Relaxed structures from a DFT study of F on O's site in amorphous In-Ga-Zn oxide (In:Ga:Zn = 3:1:2)

They can include metastable forms and reference structures, such as a clean host or a free molecule. Learned potentials proposed many of the starting structures, and made any amorphous part.

A periodic cell (FGa12In36O95Zn24, charge +1), relaxed in r2SCAN:
168
Lattice="12.8884 0 0 0 12.8884 0 0 0 12.8884" pbc="T T T"
O 3.365 5.829 0.042
Zn 3.509 1.125 0.143
In 10.534 1.986 0.055
Ga 4.172 7.431 0.055
O 9.813 10.289 0.138
In 9.171 5.028 0.235
In 0.636 12.329 0.196
O 10.521 6.917 0.326
O 9.081 0.33 0.359
O 4.372 2.866 0.52
In 6.492 3.022 0.534
O 12.706 9.863 0.455
O 8.612 2.845 0.789
O 4.819 10.482 1.094
O 1.963 1.056 1.234
O 0.491 7.187 1.224
O 0.277 4.516 1.435
Zn 11.177 10.779 1.399
Ga 5.729 12.279 1.433
O 7.951 7.602 1.457
In 6.428 9.15 1.465
In 0.321 2.425 1.575
O 7.393 11.366 1.621
Zn 6.532 6.046 1.715
O 5.067 7.402 1.707
In 1.399 9.077 1.671
O 12.337 12.394 1.9
O 6.576 1.144 2.047
Ga 8.425 1.403 1.988
In 11.767 6.022 2.048
O 2.108 11.039 2.04
O 11.157 2.23 2.218
O 9.808 5.173 2.234
O 6.08 4.214 2.284
Zn 4.227 3.619 2.411
O 3.025 5.045 2.755
O 4.587 12.454 2.929
Zn 2.9 0.994 2.964
O 2.829 8.551 3.149
In 3.967 10.414 3.123
O 10.498 10.875 3.218
O 9.19 0.329 3.258
Zn 11.106 0.455 3.309
In 9.041 6.998 3.263
O 11.05 7.573 3.302
O 6.035 9.747 3.421
O 1.158 2.51 3.478
In 8.437 11.089 3.467
In 0.717 11.715 3.516
O 8.344 2.904 3.556
In 3.829 6.731 3.585
O 0.211 9.662 3.649
O 4.158 2.228 3.836
In 10.296 3.705 3.782
In 1.305 4.615 3.814
O 7.11 6.341 3.751
O 12.125 4.913 3.962
In 5.747 0.817 4.101
In 6.899 4.202 4.298
O 8.724 9.015 4.252
O 2.199 0.01 4.463
In 11.061 9.37 4.509
O 1.729 6.587 4.712
O 12.372 0.089 4.802
In 6.699 8.362 4.767
O 7.36 12.271 4.822
Zn 8.505 1.345 4.889
O 9.746 5.624 5.01
In 1.563 8.766 4.985
O 5.027 4.681 5.083
Zn 11.555 6.409 5.053
O 3.504 10.26 5.201
O 10.229 2.13 5.275
O 4.743 7.471 5.318
In 0.934 1.767 5.394
O 6.705 2.041 5.545
Zn 3.767 3.285 5.54
O 1.937 3.905 5.761
O 11.981 8.021 5.934
O 1.081 10.59 6.233
In 2.951 11.986 6.239
O 7.188 7.251 6.433
O 6.362 9.797 6.441
Ga 6.663 11.585 6.407
O 5.171 12.737 6.359
Zn 8.78 6.167 6.521
Zn 4.235 8.988 6.464
O 10.815 10.475 6.542
O 7.465 4.612 6.629
O 12.517 2.847 6.738
In 5.625 5.838 6.721
In 2.032 5.975 6.692
In 12.528 12.027 6.749
O 2.208 8.137 6.934
O 1.466 0.534 6.998
Ga 5.695 1.57 7.044
Ga 10.829 2.162 6.973
O 4.002 2.192 7.169
Zn 10.864 8.558 7.436
Zn 9.703 11.746 7.485
O 11.079 0.442 7.684
O 3.806 5.61 7.695
O 7.837 12.092 7.732
O 9.297 7.479 8.023
In 1.005 9.431 8.034
O 9.666 3.005 8.112
Ga 7.945 3.653 8.095
O 0.521 5.503 8.058
In 7.031 8.497 8.067
Ga 0.416 3.671 8.174
O 4.63 9.01 8.384
O 3.199 11.829 8.374
O 6.614 2.39 8.477
In 2.77 1.17 8.627
O -0.001 11.226 8.73
O 6.144 6.658 8.866
O 12.206 8.524 8.935
O 2.022 3.204 9.059
Zn 4.266 7.224 9.094
Ga 3.793 10.372 9.308
Zn 3.176 4.738 9.387
O 12.219 2.936 9.54
Zn 12.59 6.572 9.483
O 10.036 11.551 9.482
O 8.258 4.761 9.593
Ga 9.309 6.468 9.584
Zn 8.056 11.37 9.585
O 10.914 5.664 9.685
O 7.5 9.56 9.674
In 11.551 0.377 9.814
O 1.009 0.728 9.866
O 2.108 9.678 9.851
O 4.466 1.126 10.024
Ga 5.644 2.537 10.099
In 10.324 3.668 10.08
O 2.86 6.528 10.087
In 11.513 10.267 10.078
Zn 1.331 11.699 10.245
O 4.928 4.237 10.444
O 10.079 1.564 10.791
In 6.556 5.857 10.818
O 4.759 10.693 10.828
In 0.818 2.474 10.943
Zn 2.107 8.036 10.966
F 10.634 8.622 11.043
Zn 6.16 9.286 11.028
Zn 5.447 12.551 10.993
O 8.427 6.942 11.114
O 0.443 6.937 11.311
O 12.287 11.827 11.283
O 7.469 12.183 11.252
Zn 8.297 1.052 11.425
O 6.847 2.292 11.444
O 5.408 7.56 11.576
O 2.294 11.968 11.936
O 1.897 3.798 11.959
O 10.616 3.965 12.135
Zn 3.822 4.169 12.099
O 7.327 9.68 12.514
Zn 3.547 10.659 12.547
O 12.61 1.56 12.582
In 12.118 8.045 12.565
In 8.961 8.337 12.603
O 2.802 8.715 12.736
O 5.029 0.078 12.8
O 7.078 5.095 12.768
Ga 8.342 11.415 12.844
In 1.332 5.599 12.871

A periodic cell (FGa12In36O95Zn24, charge +1), relaxed in HSE06:
168
Lattice="12.8884 0 0 0 12.8884 0 0 0 12.8884" pbc="T T T"
Ga 4.153 7.42 0.048
In 10.554 1.995 0.058
O 3.334 5.827 0.08
O 9.783 10.266 0.143
Zn 3.529 1.178 0.182
In 0.61 12.391 0.174
O 9.108 0.3 0.349
In 9.195 5.014 0.254
O 10.502 6.909 0.305
O 4.406 2.894 0.534
O 12.684 9.824 0.458
In 6.522 3.039 0.551
O 8.627 2.806 0.82
O 4.811 10.476 1.106
O 0.492 7.18 1.209
O 1.968 1.084 1.259
O 0.239 4.514 1.359
Zn 11.171 10.761 1.384
Ga 5.709 12.257 1.441
O 7.947 7.611 1.455
In 6.407 9.137 1.464
In 0.334 2.451 1.596
O 7.389 11.372 1.621
Zn 6.538 6.064 1.705
O 5.052 7.396 1.698
In 1.387 9.081 1.656
Ga 8.425 1.293 1.916
O 12.342 12.377 1.884
O 6.58 1.131 2.041
In 11.787 6.025 2.046
O 2.114 11.02 2.061
O 11.177 2.225 2.207
O 9.833 5.186 2.23
O 6.094 4.237 2.278
Zn 4.25 3.631 2.442
O 3.033 5.038 2.828
O 4.593 12.444 2.946
Zn 2.925 0.965 2.985
O 2.795 8.556 3.147
In 3.956 10.407 3.131
In 9.052 7.014 3.248
O 10.477 10.877 3.204
O 9.175 0.355 3.286
Zn 11.105 0.461 3.301
O 11.049 7.588 3.272
O 5.994 9.693 3.409
O 1.136 2.539 3.51
In 8.432 11.08 3.463
In 0.716 11.715 3.498
O 8.352 2.99 3.605
In 3.799 6.768 3.566
O 7.13 6.364 3.744
O 0.203 9.68 3.664
O 4.181 2.211 3.842
In 10.305 3.729 3.777
In 1.321 4.619 3.887
O 12.144 4.928 3.937
In 5.774 0.805 4.097
O 8.711 9.016 4.235
In 6.913 4.258 4.287
In 11.058 9.382 4.489
O 2.182 12.886 4.467
O 1.71 6.603 4.735
O 12.375 0.076 4.795
In 6.696 8.347 4.764
O 7.3 12.2 4.778
Zn 8.523 1.437 4.874
O 9.753 5.651 4.995
Zn 11.553 6.428 5.024
In 1.547 8.78 4.989
O 5.08 4.634 5.132
O 3.485 10.258 5.201
O 10.272 2.161 5.271
O 4.734 7.447 5.297
In 0.92 1.74 5.391
O 6.729 1.967 5.571
Zn 3.787 3.261 5.562
O 1.967 3.924 5.798
O 11.953 8.043 5.907
O 1.077 10.593 6.249
In 2.945 11.98 6.245
O 7.17 7.242 6.432
Zn 4.233 8.972 6.446
O 6.35 9.769 6.435
Ga 6.651 11.556 6.387
O 5.164 12.7 6.396
Zn 8.775 6.164 6.514
O 10.817 10.495 6.52
O 12.543 2.843 6.744
O 7.482 4.615 6.665
In 5.637 5.821 6.737
In 2.051 5.999 6.702
In 12.525 12.021 6.742
O 2.188 8.151 6.929
O 1.476 0.534 6.991
Ga 10.85 2.176 6.975
Ga 5.715 1.524 7.066
O 4.03 2.163 7.184
Zn 10.856 8.572 7.418
Zn 9.706 11.762 7.474
O 11.095 0.452 7.683
O 3.816 5.636 7.703
O 7.834 12.066 7.703
O 9.294 7.479 8.012
In 1.002 9.444 8.035
O 9.678 3 8.121
Ga 7.954 3.642 8.115
O 0.545 5.513 8.056
In 7.013 8.486 8.06
Ga 0.448 3.683 8.163
O 4.608 9.011 8.378
O 3.178 11.83 8.382
O 6.628 2.376 8.495
In 2.776 1.171 8.624
O 12.877 11.235 8.726
O 6.15 6.657 8.875
O 12.2 8.543 8.916
O 2.041 3.2 9.046
Zn 4.27 7.225 9.096
Ga 3.782 10.372 9.304
Zn 3.193 4.739 9.394
O 12.242 2.989 9.542
Zn 12.574 6.579 9.466
O 10.035 11.545 9.468
O 8.271 4.757 9.606
Ga 9.299 6.472 9.572
O 7.453 9.568 9.649
Zn 8.051 11.361 9.566
O 10.902 5.675 9.687
In 11.542 0.361 9.806
O 2.098 9.675 9.839
O 1 0.744 9.862
O 4.474 1.131 10.024
Ga 5.657 2.533 10.117
In 10.342 3.677 10.072
O 2.889 6.523 10.124
In 11.513 10.275 10.062
Zn 1.323 11.711 10.238
O 4.952 4.235 10.463
O 10.106 1.562 10.796
In 6.571 5.865 10.823
O 4.74 10.692 10.826
In 0.816 2.485 10.929
Zn 2.098 8.04 10.961
F 10.655 8.649 11.049
Zn 6.144 9.28 11.028
Zn 5.434 12.551 11.012
O 8.408 6.989 11.075
O 7.475 12.175 11.249
O 0.432 6.941 11.303
O 12.266 11.832 11.272
Zn 8.314 1.043 11.421
O 6.844 2.266 11.474
O 5.41 7.541 11.594
O 1.91 3.806 11.916
O 2.245 11.948 11.948
O 10.59 3.949 12.123
Zn 3.829 4.189 12.114
O 7.306 9.666 12.524
O 12.628 1.582 12.59
In 12.106 8.022 12.567
In 8.945 8.327 12.6
Zn 3.532 10.667 12.556
O 2.797 8.711 12.736
O 4.986 0.049 12.818
O 7.129 5.092 12.762
In 1.315 5.593 12.831
Ga 8.32 11.385 12.833

A periodic cell (FGa12In36O95Zn24, charge -1), relaxed in r2SCAN:
168
Lattice="12.8884 0 0 0 12.8884 0 0 0 12.8884" pbc="T T T"
In 10.521 2.108 0.042
Ga 4.164 7.383 0.015
Zn 3.471 1.068 0.067
In 9.154 5.253 0.077
O 3.359 5.782 0.108
O 9.867 10.318 0.052
O 10.647 7.072 0.162
O 9.143 0.25 0.296
In 0.617 12.306 0.266
O 4.377 2.8 0.517
In 6.515 2.99 0.581
O 12.811 10.118 0.616
O 8.614 2.745 0.843
O 0.476 7.318 1.067
O 4.819 10.442 1.096
O 1.965 1.058 1.24
O 0.292 4.585 1.427
O 7.98 7.585 1.391
In 6.425 9.098 1.424
Zn 11.169 10.865 1.409
Ga 5.712 12.225 1.42
In 0.329 2.459 1.575
O 7.411 11.363 1.585
Zn 6.5 6.007 1.675
O 5.056 7.385 1.687
In 1.414 9.121 1.698
Ga 8.44 1.172 1.833
In 11.77 6.16 1.903
O 6.588 1.091 2.028
O 12.325 12.535 2.001
O 9.816 5.273 2.094
O 2.165 11.073 2.143
O 11.155 2.314 2.215
O 6.031 4.193 2.304
Zn 4.189 3.571 2.384
O 3.027 5.005 2.808
Zn 2.939 0.908 2.934
O 4.608 12.425 2.938
In 9.03 7.013 3.234
O 11.036 7.624 3.242
O 2.806 8.543 3.177
In 3.983 10.386 3.156
O 10.431 10.867 3.179
O 9.173 0.364 3.283
Zn 11.107 0.608 3.409
O 6.062 9.721 3.384
O 1.109 2.527 3.49
In 8.39 11.05 3.47
In 0.701 11.754 3.547
O 8.347 3.074 3.644
In 3.802 6.724 3.573
In 10.295 3.786 3.668
O 7.073 6.373 3.687
O 0.198 9.706 3.677
O 4.169 2.184 3.822
In 1.256 4.626 3.8
O 12.091 4.985 3.883
In 5.787 0.798 4.083
In 6.866 4.277 4.305
O 8.706 8.993 4.256
O 2.21 0.04 4.494
In 11.045 9.399 4.479
O 1.703 6.583 4.705
Zn 8.521 1.493 4.837
In 6.669 8.33 4.756
O 7.304 12.207 4.794
O 12.377 0.086 4.874
O 9.715 5.695 4.975
Zn 11.536 6.456 4.983
In 1.478 8.748 5.023
O 5.015 4.66 5.134
O 10.324 2.12 5.186
O 3.52 10.255 5.223
O 4.717 7.446 5.308
In 0.955 1.756 5.404
Zn 3.757 3.24 5.508
O 6.716 1.987 5.561
O 1.943 3.903 5.74
O 12.011 8.048 5.865
O 1.096 10.583 6.294
In 2.961 11.973 6.261
O 7.165 7.193 6.399
O 6.368 9.757 6.417
Ga 6.68 11.543 6.411
O 5.178 12.677 6.398
Zn 4.165 8.928 6.474
O 10.836 10.479 6.505
Zn 8.783 6.129 6.559
O 7.456 4.587 6.683
In 2.052 5.956 6.674
O 12.534 2.817 6.753
In 5.622 5.798 6.776
In 12.556 12.026 6.829
Ga 10.834 2.142 6.926
O 2.193 8.123 6.943
O 1.471 0.519 7.021
Ga 5.678 1.505 7.042
O 3.989 2.149 7.144
Zn 10.892 8.605 7.398
Zn 9.744 11.695 7.526
O 11.059 0.436 7.702
O 3.796 5.62 7.734
O 7.872 12.007 7.735
O 9.662 3.01 8.032
O 0.54 5.492 8.022
O 9.258 7.541 7.972
In 7.037 8.468 8.017
Ga 7.905 3.569 8.124
In 0.978 9.416 8.09
Ga 0.408 3.672 8.181
O 4.621 8.982 8.378
O 3.214 11.823 8.388
O 6.593 2.27 8.486
In 2.764 1.166 8.649
O 12.198 8.421 8.844
O 12.848 11.191 8.826
O 6.18 6.626 8.868
O 2.021 3.207 9.048
Zn 4.316 7.215 9.147
Ga 3.794 10.356 9.305
Zn 3.161 4.729 9.421
Zn 12.594 6.541 9.441
O 10.1 11.462 9.532
O 12.19 3.074 9.568
O 10.843 5.734 9.598
O 7.383 9.537 9.643
Zn 8.13 11.27 9.599
O 8.127 4.48 9.715
Ga 9.486 6.893 9.7
In 11.471 0.307 9.845
O 1.006 0.758 9.851
O 2.131 9.655 9.863
In 10.232 3.746 10.027
O 4.442 1.099 10.055
Ga 5.651 2.487 10.122
O 2.974 6.495 10.196
Zn 1.276 11.737 10.301
F 9.863 8.643 10.433
In 11.563 10.155 10.365
O 4.922 4.181 10.451
O 10.062 1.611 10.775
In 6.595 5.719 10.776
O 4.758 10.669 10.831
In 0.761 2.488 10.939
Zn 2.08 8.01 10.942
Zn 6.12 9.228 11.033
Zn 5.471 12.526 10.986
O 8.478 6.716 11.248
O 0.483 6.832 11.244
O 7.485 12.162 11.214
Zn 8.317 1.041 11.383
O 12.287 11.976 11.37
O 6.795 2.179 11.501
O 5.46 7.483 11.588
O 1.905 3.768 11.956
O 2.3 12.002 11.966
O 10.546 4.048 12.089
Zn 3.823 4.135 12.126
In 12.235 8.322 12.321
O 7.345 9.659 12.483
Zn 3.549 10.652 12.529
O 12.577 1.663 12.607
In 9.029 8.38 12.567
O 2.829 8.706 12.712
O 5.002 0.006 12.793
O 7.032 5.032 12.795
In 1.314 5.613 12.8
Ga 8.344 11.383 12.789

A periodic cell (FGa12In36O95Zn24, charge -1), relaxed in HSE06:
168
Lattice="12.8884 0 0 0 12.8884 0 0 0 12.8884" pbc="T T T"
Ga 4.149 7.37 0.003
Zn 3.501 1.129 0.122
In 10.521 2.135 0.062
In 9.184 5.319 0.053
O 3.327 5.782 0.13
O 10.641 7.097 0.145
O 9.84 10.305 0.059
O 9.152 0.211 0.289
In 0.592 12.318 0.259
O 4.414 2.836 0.53
In 6.552 3.011 0.593
O 12.803 10.129 0.623
O 8.618 2.682 0.876
O 0.467 7.336 1.047
O 4.804 10.43 1.113
O 1.968 1.08 1.253
O 0.278 4.593 1.384
O 7.979 7.593 1.379
In 6.399 9.08 1.42
Zn 11.155 10.862 1.405
Ga 5.686 12.203 1.425
In 0.334 2.478 1.586
O 7.399 11.372 1.584
Zn 6.508 6.025 1.659
O 5.035 7.377 1.678
In 1.401 9.139 1.691
Ga 8.423 1.087 1.808
In 11.783 6.178 1.889
O 6.578 1.075 2.023
O 12.33 12.537 2.004
O 9.835 5.296 2.07
O 11.167 2.325 2.218
O 2.164 11.065 2.173
O 6.051 4.212 2.299
Zn 4.214 3.587 2.409
Zn 2.953 0.878 2.949
O 3.039 5.008 2.867
O 4.605 12.417 2.95
In 9.037 7.026 3.216
O 11.033 7.642 3.216
O 2.748 8.559 3.204
In 3.971 10.381 3.18
O 10.388 10.876 3.165
O 9.151 0.388 3.314
Zn 11.098 0.617 3.413
O 6.037 9.671 3.37
O 1.074 2.545 3.512
In 3.761 6.769 3.549
In 8.361 11.03 3.465
In 0.698 11.76 3.547
In 10.317 3.809 3.645
O 8.37 3.162 3.69
O 7.09 6.397 3.673
O 0.163 9.733 3.679
O 4.184 2.17 3.818
In 1.264 4.62 3.835
O 12.104 5.002 3.849
In 5.807 0.789 4.069
O 8.698 8.987 4.241
In 6.875 4.336 4.285
O 2.194 0.038 4.503
In 11.018 9.418 4.455
O 1.662 6.574 4.72
Zn 8.543 1.573 4.834
In 6.662 8.317 4.76
O 7.232 12.139 4.755
O 12.376 0.079 4.883
Zn 11.533 6.474 4.946
O 9.723 5.733 4.961
In 1.361 8.711 5.033
O 10.355 2.156 5.191
O 5.072 4.61 5.19
O 3.571 10.295 5.239
O 4.708 7.424 5.274
In 0.948 1.739 5.406
Zn 3.777 3.216 5.517
O 6.737 1.92 5.569
O 1.968 3.905 5.747
O 12.021 8.073 5.818
O 1.099 10.574 6.298
In 2.968 11.972 6.271
O 7.143 7.173 6.399
Zn 4.115 8.891 6.443
O 6.407 9.729 6.412
Ga 6.673 11.518 6.403
O 10.845 10.484 6.484
O 5.187 12.649 6.464
Zn 8.78 6.127 6.553
O 7.484 4.586 6.73
In 2.064 5.949 6.672
O 12.559 2.805 6.771
In 5.643 5.765 6.805
In 12.575 12.025 6.835
Ga 10.854 2.148 6.932
O 2.167 8.118 6.916
O 1.484 0.515 7.017
Ga 5.702 1.473 7.057
O 4.017 2.127 7.15
Zn 10.905 8.619 7.373
Zn 9.758 11.693 7.519
O 11.078 0.437 7.711
O 3.805 5.642 7.732
O 7.885 11.98 7.712
O 0.558 5.488 8.015
O 9.263 7.551 7.954
In 7.023 8.457 8.007
O 9.683 2.997 8.053
In 0.989 9.42 8.089
Ga 7.926 3.552 8.151
Ga 0.429 3.671 8.192
O 4.606 8.977 8.349
O 3.192 11.815 8.397
O 6.61 2.26 8.496
In 2.784 1.173 8.647
O 12.213 8.413 8.801
O 12.851 11.184 8.824
O 6.189 6.619 8.88
O 2.042 3.21 9.033
Zn 4.32 7.215 9.135
Ga 3.792 10.347 9.291
Zn 3.176 4.73 9.423
Zn 12.587 6.541 9.422
O 10.101 11.447 9.527
O 12.208 3.109 9.589
O 10.83 5.745 9.598
O 7.361 9.524 9.627
Zn 8.12 11.255 9.582
O 8.133 4.446 9.748
Ga 9.497 6.928 9.685
O 2.141 9.625 9.837
In 11.406 0.295 9.853
O 1.058 0.781 9.857
O 4.466 1.1 10.042
In 10.245 3.758 10.034
Ga 5.669 2.485 10.134
O 3.006 6.49 10.22
Zn 1.269 11.762 10.289
F 9.855 8.664 10.413
In 11.588 10.162 10.365
O 4.944 4.177 10.464
O 10.062 1.621 10.796
In 6.614 5.714 10.778
O 4.748 10.658 10.82
In 0.759 2.478 10.944
Zn 2.082 8.003 10.938
Zn 6.112 9.218 11.03
Zn 5.457 12.521 10.996
O 8.484 6.736 11.228
O 0.479 6.832 11.235
O 7.483 12.151 11.206
Zn 8.316 1.033 11.408
O 12.268 12.017 11.355
O 6.788 2.164 11.53
O 5.472 7.464 11.608
O 1.908 3.775 11.922
O 2.243 11.947 11.979
O 10.513 4.051 12.091
Zn 3.822 4.151 12.133
In 12.236 8.336 12.302
O 7.322 9.652 12.495
Zn 3.542 10.649 12.53
O 12.573 1.693 12.624
In 9.016 8.393 12.559
O 2.826 8.697 12.713
O 7.08 5.036 12.793
In 1.297 5.61 12.768
Ga 8.324 11.365 12.783
O 4.953 12.861 12.803
